Relaxed structures from a DFT study of the As vacancy at the Ga core of the 90° Shockley partial in GaAs (F-43m)

They can include metastable forms and reference structures, such as a clean host or a free molecule. Learned potentials proposed many of the starting structures, and made any amorphous part.

The defect in the dipole's cell (As287Ga288, charge -1), relaxed in r2SCAN:
575
Lattice="19.6274 -19.6999 0.0151 21.968 19.6999 -0.0305 0 0 16.0337" pbc="T T T"
Ga 22.752 -16.005 0.009
As 15.689 -13.529 0.012
As 22.639 -13.547 0.006
Ga 18.012 -12.707 0.012
Ga 24.926 -12.7 0.007
As 24.887 -10.252 0.005
As 10.982 -10.249 0.026
As 17.972 -10.246 0.015
Ga 13.307 -9.379 0.021
Ga 20.293 -9.434 0.01
As 20.32 -6.975 0.015
As 27.202 -7.001 0.005
As 13.324 -6.894 0.028
Ga 22.637 -6.157 0.009
Ga 29.501 -6.2 0.022
Ga 8.596 -6.122 0.021
Ga 15.678 -6.107 0.029
As 8.505 -3.668 0.014
As 22.752 -3.695 0.01
As 29.557 -3.742 0.015
Ga 3.806 -2.875 0.004
Ga 18.147 -2.851 0.027
Ga 25.071 -2.867 0
As 3.462 -0.421 0.048
Ga 1.123 0.412 0.005
Ga 20.777 0.419 0.021
As 35.455 2.829 0.002
As 21.12 2.866 0.009
As 14.387 3.049 -0.008
Ga 23.454 3.701 0.002
Ga 37.771 3.713 -0.015
Ga 16.667 3.776 0.006
As 30.603 6.105 0.032
As 16.716 6.206 0.008
As 23.574 6.157 0.002
Ga 19.008 6.999 0.001
Ga 25.905 6.971 0.005
Ga 32.943 6.963 0.001
As 12.132 9.413 -0.011
As 19.023 9.445 0.005
As 25.944 9.432 0
Ga 14.428 10.207 0.029
Ga 21.318 10.266 -0.005
Ga 28.271 10.257 0.012
As 21.277 12.721 -0.011
As 28.244 12.719 -0.007
Ga 16.686 13.467 -0.008
Ga 23.58 13.541 -0.015
Ga 18.852 16.801 -0.023
As 15.782 -3.645 0.053
As 18.427 -0.402 0.069
Ga 30.586 3.62 0.086
As 14.402 12.648 0.07
Ga 31.868 -3.012 0.216
Ga 14.024 0.65 0.162
Ga 11.668 0.885 0.626
As 32.43 -0.623 0.721
As 34.726 -0.611 1.738
Ga 24.3 0.422 1.938
As 10.989 2.872 1.913
As 16.997 -16.814 2.008
Ga 19.306 -15.986 2.011
As 19.182 -13.533 2.012
As 26.07 -13.539 1.995
Ga 14.477 -12.738 2.016
Ga 21.491 -12.72 2.009
As 14.467 -10.256 2.015
As 21.445 -10.263 2.01
As 28.315 -10.28 1.996
Ga 30.616 -9.507 2.004
Ga 9.818 -9.385 2.032
Ga 16.801 -9.422 2.02
Ga 23.749 -9.442 2.01
As 30.603 -7.078 2.01
As 16.83 -6.953 2.031
As 23.768 -6.988 2.01
As 9.817 -6.898 2.028
Ga 26.072 -6.181 2.005
Ga 19.168 -6.147 2.019
Ga 12.14 -5.953 2.008
As 5.005 -3.688 2.013
As 19.283 -3.687 2.03
As 26.16 -3.722 2.002
As 12.136 -3.437 2.021
Ga 35.104 -3.031 2.007
Ga 21.621 -2.863 2.01
Ga 28.463 -2.933 2.016
Ga 14.58 -2.738 2.021
As 28.782 -0.475 1.951
As 21.94 -0.413 1.995
Ga 4.675 0.405 2.04
Ga 39.288 0.433 1.965
As 4.28 2.86 1.993
As 17.677 2.869 2.027
As 24.625 2.868 1.992
Ga 34.162 3.577 2.007
Ga 6.555 3.712 1.982
Ga 19.988 3.686 2.016
Ga 27 3.667 2
Ga 13.224 3.811 1.998
As 20.114 6.147 2.009
As 27.083 6.134 2.003
As 34.105 6.076 1.996
As 13.267 6.236 2.001
Ga 29.434 6.943 2.042
Ga 8.727 6.979 1.966
Ga 15.57 6.984 2.017
Ga 22.422 6.978 2.006
As 15.578 9.423 2.029
As 22.463 9.438 2.002
As 29.46 9.427 2.017
Ga 17.867 10.242 2.011
Ga 24.777 10.261 2.001
As 17.83 12.692 2.008
As 24.75 12.721 1.992
Ga 20.115 13.525 1.996
Ga 27.069 13.553 2
As 20.006 15.98 1.981
Ga 22.289 16.816 1.976
As 21.977 19.274 1.975
Ga 32.888 -6.299 2.117
Ga 7.326 -2.831 2.059
As 7.055 -0.37 2.145
Ga 17.278 0.42 2.093
As 31.71 2.772 2.138
As 32.852 -3.867 2.24
As 14.896 -0.302 2.225
Ga 31.029 0.399 2.451
As 38.086 -0.425 3.908
Ga 27.632 0.404 3.905
Ga 35.701 0.419 3.877
As 20.465 -16.826 4.01
Ga 22.765 -16.006 4.01
As 22.637 -13.553 4.01
As 15.684 -13.54 4.015
Ga 18.009 -12.715 4.013
Ga 24.933 -12.739 4.007
As 10.98 -10.263 4.03
As 17.973 -10.255 4.016
As 24.875 -10.288 4.009
Ga 27.168 -9.487 4
Ga 13.302 -9.377 4.007
Ga 20.293 -9.44 4.013
As 27.158 -7.051 4.008
As 20.322 -6.983 4.016
As 13.313 -6.891 3.997
Ga 29.464 -6.334 4.014
Ga 22.636 -6.158 4.011
Ga 8.622 -6.059 4.034
Ga 15.662 -6.082 4.027
As 29.455 -3.918 4.004
As 36.237 -3.761 4.031
As 22.749 -3.702 4.008
As 8.61 -3.598 4.035
As 15.733 -3.615 4.038
Ga 3.792 -2.886 4.015
Ga 25.063 -2.881 4.002
Ga 18.116 -2.846 4.025
As 3.479 -0.429 3.999
As 25.331 -0.426 3.976
Ga 1.159 0.419 3.984
Ga 20.808 0.415 4.018
As 28.143 2.826 4.027
As 7.667 2.904 3.984
As 14.255 2.917 4.008
As 21.133 2.863 4.01
As 35.425 2.861 3.995
Ga 16.549 3.698 4.024
Ga 23.465 3.692 4
Ga 37.766 3.703 3.975
As 9.882 6.187 3.952
As 16.675 6.153 4.023
As 23.581 6.152 4.004
Ga 32.942 6.948 4.009
Ga 12.149 7.027 4.01
Ga 18.973 6.966 4.011
Ga 25.91 6.971 4.004
As 19.009 9.419 4.011
As 25.95 9.435 4.002
As 12.131 9.454 4.011
Ga 14.44 10.201 4.042
Ga 21.305 10.252 4.007
Ga 28.277 10.27 4.013
As 21.271 12.708 4.001
As 28.268 12.738 4.001
Ga 16.688 13.488 4.02
Ga 23.573 13.531 3.996
As 23.459 15.986 3.983
Ga 18.854 16.822 3.979
Ga 10.957 -2.516 4.101
As 18.443 -0.401 4.07
Ga 8.421 0.518 4.111
Ga 30.567 3.612 4.132
Ga 9.931 3.738 4.052
As 30.595 6.096 4.074
As 14.421 12.631 4.081
Ga 31.664 -3.04 4.244
Ga 13.428 0.544 4.201
Ga 10.878 -0.058 4.729
As 31.147 -0.637 4.77
As 28.842 -0.622 5.764
As 34.778 -0.475 5.924
As 6.942 -0.387 5.941
Ga 39.267 0.424 5.921
As 21.995 19.288 5.949
As 16.976 -16.821 6.012
Ga 19.294 -15.997 6.011
As 19.172 -13.541 6.019
As 26.077 -13.537 6.009
Ga 14.514 -12.696 6.019
Ga 21.485 -12.729 6.015
As 21.437 -10.271 6.018
As 28.317 -10.269 6.002
As 14.484 -10.231 6.009
Ga 23.74 -9.452 6.01
Ga 30.612 -9.48 6.033
Ga 9.813 -9.399 6.037
Ga 16.814 -9.413 6.017
As 16.843 -6.953 6.012
As 23.754 -7 6.016
As 30.601 -7.049 6.042
As 9.822 -6.921 6.03
Ga 26.058 -6.209 6.014
Ga 12.175 -6.063 6.031
Ga 19.177 -6.147 6.017
As 26.12 -3.761 6.014
As 4.995 -3.702 6.02
As 19.295 -3.692 6.011
As 12.199 -3.612 6.005
Ga 28.418 -3.027 5.988
Ga 21.631 -2.867 6.012
Ga 35.077 -2.939 6.018
Ga 7.306 -2.835 5.999
As 21.95 -0.418 6.01
Ga 4.622 0.409 5.982
Ga 24.275 0.432 5.996
As 11.005 2.734 5.956
As 4.283 2.866 5.992
As 17.675 2.86 6.019
As 24.608 2.876 6.01
Ga 6.565 3.709 5.994
Ga 19.989 3.68 6.01
Ga 26.965 3.692 6.004
Ga 34.24 3.693 6.037
Ga 13.165 3.786 5.992
As 20.114 6.144 6.013
As 13.266 6.22 6.012
As 27.07 6.151 6.015
As 34.158 6.154 6.012
Ga 8.736 6.988 5.961
Ga 15.561 6.983 6.029
Ga 22.424 6.971 6.008
As 15.58 9.423 6.046
As 22.463 9.431 6.009
As 29.451 9.437 6.024
Ga 17.872 10.234 6.016
Ga 24.777 10.253 6.007
As 17.842 12.679 6.012
As 24.747 12.713 6.001
Ga 20.12 13.536 6.003
Ga 27.064 13.542 6
As 20.011 15.994 5.988
Ga 22.296 16.828 5.986
Ga 32.896 -6.286 6.095
Ga 14.57 -2.761 6.068
As 14.809 -0.297 6.133
Ga 17.221 0.416 6.056
Ga 29.415 6.966 6.052
As 32.864 -3.851 6.174
As 31.91 2.827 6.152
Ga 32.549 0.446 6.456
As 10.365 -0.406 7.422
Ga 10.847 -2.773 7.921
As 25.487 -0.425 7.937
Ga 8.076 0.384 7.945
Ga 27.882 0.416 7.9
Ga 35.935 0.395 7.879
Ga 9.939 3.772 7.869
As 20.461 -16.825 8.013
Ga 22.76 -16.007 8.005
As 15.687 -13.529 8.027
As 22.644 -13.547 8.014
Ga 18.011 -12.706 8.025
Ga 24.932 -12.698 7.998
As 10.982 -10.26 8.043
As 17.971 -10.246 8.025
As 24.887 -10.249 8.012
Ga 13.32 -9.425 8.029
Ga 20.293 -9.434 8.023
Ga 27.189 -9.447 8.007
As 13.355 -6.963 8.009
As 20.319 -6.975 8.025
As 27.2 -6.995 8.02
Ga 22.637 -6.156 8.022
Ga 29.5 -6.198 8.039
Ga 8.602 -6.117 8.031
Ga 15.692 -6.128 8.022
As 36.229 -3.785 8.006
As 8.524 -3.666 8.021
As 15.809 -3.67 8.007
As 22.752 -3.694 8.019
As 29.555 -3.739 8.033
Ga 3.819 -2.867 8.026
Ga 18.166 -2.862 8.021
Ga 25.071 -2.868 8.013
As 3.529 -0.408 8.019
As 18.487 -0.415 7.998
As 38.233 -0.431 7.957
Ga 1.168 0.417 8
Ga 20.815 0.418 7.995
As 35.454 2.83 8.019
As 7.691 2.865 7.98
As 21.13 2.867 8.015
As 28.18 2.853 7.984
As 14.358 3.024 7.995
Ga 23.46 3.702 8.013
Ga 37.769 3.715 8
Ga 16.632 3.76 8.022
As 30.601 6.1 8.05
As 9.856 6.209 7.968
As 16.715 6.196 8.029
As 23.577 6.158 8.017
Ga 12.139 7.009 8.006
Ga 19.004 6.997 8.02
Ga 25.906 6.972 8.02
Ga 32.94 6.956 8.02
As 12.134 9.436 8.016
As 19.025 9.445 8.023
As 25.944 9.433 8.017
Ga 14.431 10.219 8.049
Ga 21.32 10.269 8.014
Ga 28.271 10.258 8.027
As 21.282 12.725 8.009
As 28.25 12.72 8.011
Ga 16.688 13.473 8.01
Ga 23.586 13.548 8.005
As 23.478 16.004 7.994
Ga 18.853 16.804 7.995
Ga 30.584 3.617 8.103
As 14.404 12.657 8.09
Ga 31.866 -3.011 8.233
Ga 13.926 0.628 8.267
As 32.426 -0.622 8.739
Ga 11.673 0.586 9.236
As 34.723 -0.609 9.756
As 12.244 -3.586 9.892
Ga 24.309 0.422 9.949
As 10.976 2.907 9.891
Ga 6.526 3.741 9.941
As 16.999 -16.811 10.022
Ga 19.309 -15.984 10.02
As 19.182 -13.53 10.025
As 26.061 -13.515 9.994
Ga 14.481 -12.746 10.039
Ga 21.492 -12.718 10.017
As 14.472 -10.269 10.039
As 21.443 -10.261 10.025
As 28.309 -10.26 10.013
Ga 30.612 -9.496 10.026
Ga 9.819 -9.39 10.049
Ga 16.804 -9.429 10.035
Ga 23.748 -9.441 10.021
As 30.601 -7.069 10.032
As 16.836 -6.961 10.04
As 23.764 -6.985 10.026
As 9.832 -6.903 10.034
Ga 19.172 -6.151 10.034
Ga 26.069 -6.179 10.022
Ga 12.186 -6.059 9.975
As 5.04 -3.668 10.037
As 19.294 -3.69 10.035
As 26.155 -3.719 10.021
Ga 35.103 -3.028 10.025
Ga 21.63 -2.861 10.023
Ga 28.458 -2.932 10.034
Ga 14.677 -2.811 10.004
As 28.774 -0.474 9.971
As 21.954 -0.411 9.994
Ga 4.71 0.416 10.021
Ga 39.298 0.436 9.97
As 4.268 2.863 9.996
As 17.716 2.871 10.023
As 24.631 2.87 10.006
Ga 34.162 3.575 10.026
Ga 20.015 3.698 10.025
Ga 27.003 3.668 10.016
Ga 13.211 3.81 9.977
As 27.086 6.137 10.018
As 34.106 6.072 10.014
As 13.27 6.236 10.02
As 20.129 6.155 10.024
Ga 8.717 7.006 9.961
Ga 15.571 6.986 10.029
Ga 22.434 6.987 10.023
As 15.58 9.425 10.047
As 22.473 9.446 10.02
As 29.463 9.428 10.032
Ga 17.869 10.244 10.027
Ga 24.787 10.273 10.019
As 17.832 12.693 10.025
As 24.765 12.734 10.012
Ga 20.117 13.528 10.013
Ga 27.086 13.571 10.015
As 20.008 15.983 9.999
Ga 22.291 16.82 9.992
As 21.992 19.279 9.964
Ga 32.887 -6.294 10.136
Ga 7.372 -2.8 10.053
As 15.215 -0.4 10.074
As 7.108 -0.338 10.096
Ga 17.497 0.411 10.052
Ga 29.435 6.943 10.059
As 31.708 2.77 10.156
As 32.85 -3.863 10.258
Ga 31.023 0.398 10.469
As 11.761 -0.376 11.59
Ga 11.201 -2.758 11.945
As 38.094 -0.423 11.917
Ga 27.625 0.405 11.928
Ga 35.707 0.42 11.892
Ga 9.878 3.78 11.919
As 20.458 -16.825 12.023
Ga 22.755 -16.002 12.019
As 15.686 -13.538 12.039
As 22.631 -13.55 12.024
Ga 18.012 -12.712 12.032
Ga 24.923 -12.731 12.014
As 10.984 -10.264 12.047
As 17.972 -10.251 12.039
As 24.87 -10.283 12.024
Ga 27.164 -9.483 12.02
Ga 13.309 -9.387 12.034
Ga 20.294 -9.438 12.033
As 20.319 -6.978 12.039
As 27.155 -7.047 12.029
As 13.324 -6.903 12.019
Ga 29.461 -6.329 12.034
Ga 22.634 -6.157 12.032
Ga 15.68 -6.109 12.047
Ga 8.68 -6.005 12.043
As 29.452 -3.914 12.023
As 36.236 -3.761 12.047
As 22.744 -3.698 12.031
As 8.706 -3.499 12.039
Ga 3.797 -2.88 12.024
Ga 18.157 -2.852 12.043
Ga 25.059 -2.878 12.023
As 3.473 -0.422 11.976
As 25.32 -0.422 12.001
Ga 1.153 0.419 11.981
Ga 14.045 0.409 12.036
Ga 20.874 0.419 12.042
As 28.141 2.827 12.045
As 14.289 2.878 11.971
As 21.155 2.871 12.023
As 35.429 2.861 12.012
As 7.583 3.002 11.988
Ga 16.584 3.686 12.02
Ga 23.483 3.702 12.016
Ga 37.771 3.704 11.994
As 16.682 6.143 12.03
As 9.857 6.218 11.959
As 23.596 6.164 12.02
Ga 32.943 6.945 12.027
Ga 12.141 7.019 12.017
Ga 18.98 6.963 12.025
Ga 25.925 6.988 12.02
As 12.128 9.448 12.029
As 19.011 9.417 12.026
As 25.97 9.457 12.019
Ga 21.308 10.252 12.023
Ga 28.302 10.301 12.027
As 21.273 12.709 12.016
As 28.309 12.783 12.015
Ga 16.686 13.487 12.036
Ga 23.575 13.534 12.011
As 23.463 15.988 11.998
Ga 18.853 16.823 11.993
As 15.777 -3.644 12.054
As 18.537 -0.409 12.087
As 30.596 6.096 12.092
Ga 14.437 10.199 12.057
As 14.42 12.629 12.098
Ga 8.049 0.607 12.214
Ga 30.567 3.611 12.151
Ga 31.662 -3.039 12.262
As 31.145 -0.635 12.789
Ga 10.281 0.579 13.238
As 28.84 -0.62 13.784
As 34.782 -0.476 13.939
Ga 39.269 0.421 13.935
As 10.953 2.893 13.922
As 16.978 -16.823 14.031
Ga 19.295 -15.997 14.032
As 19.174 -13.541 14.038
As 26.053 -13.511 14.037
Ga 14.515 -12.689 14.044
Ga 21.485 -12.729 14.035
As 21.436 -10.271 14.038
As 28.313 -10.272 14.023
As 14.482 -10.218 14.044
Ga 23.74 -9.455 14.032
Ga 30.61 -9.484 14.049
Ga 9.82 -9.392 14.05
Ga 16.815 -9.409 14.044
As 23.753 -7.002 14.037
As 9.83 -6.903 14.049
Ga 26.056 -6.209 14.036
Ga 19.176 -6.143 14.046
Ga 12.179 -6.048 14.043
As 26.118 -3.76 14.034
As 5.002 -3.705 14.025
As 12.23 -3.562 14.048
Ga 28.416 -3.025 14.008
Ga 21.63 -2.863 14.041
Ga 35.077 -2.94 14.034
Ga 7.315 -2.825 14.018
As 6.744 -0.411 14.026
Ga 4.47 0.404 14.03
Ga 24.272 0.435 14.032
As 4.245 2.869 14.017
As 17.7 2.87 14.03
As 24.608 2.879 14.033
Ga 6.509 3.75 14.022
Ga 13.239 3.719 13.981
Ga 20.012 3.688 14.024
Ga 26.967 3.696 14.023
As 20.123 6.148 14.029
As 13.258 6.169 14.007
As 27.074 6.157 14.034
As 34.161 6.156 14.03
Ga 8.721 6.984 13.981
Ga 15.555 6.962 14.034
Ga 22.432 6.975 14.023
As 22.468 9.434 14.025
As 29.457 9.448 14.041
Ga 17.866 10.224 14.03
Ga 24.783 10.256 14.022
As 17.837 12.671 14.027
As 24.751 12.714 14.014
Ga 20.115 13.531 14.017
Ga 27.068 13.542 14.012
As 20.006 15.99 14.001
Ga 22.291 16.826 13.998
As 21.996 19.287 13.959
As 30.6 -7.052 14.059
As 16.839 -6.946 14.053
Ga 32.895 -6.288 14.111
As 19.292 -3.686 14.052
Ga 14.642 -2.796 14.086
As 21.943 -0.413 14.066
Ga 17.35 0.421 14.076
Ga 34.244 3.694 14.054
Ga 29.419 6.972 14.068
As 15.572 9.406 14.057
As 32.864 -3.853 14.19
As 14.977 -0.346 14.152
As 31.913 2.828 14.168
Ga 32.553 0.446 14.471
As 10.1 -0.471 15.518
Ga 27.883 0.418 15.92
Ga 35.939 0.393 15.895
As 20.453 -16.828 16.04
Ga 27.191 -9.454 16.031
As 36.228 -3.79 16.021
Ga 10.84 -2.81 15.99
As 25.489 -0.424 15.964
As 38.238 -0.433 15.974
Ga 7.854 0.387 16.027
As 7.642 2.867 15.997
As 28.181 2.855 16.003
Ga 9.889 3.754 15.953
As 9.853 6.19 15.984
Ga 12.145 6.981 16.012
As 23.468 15.996 16.003
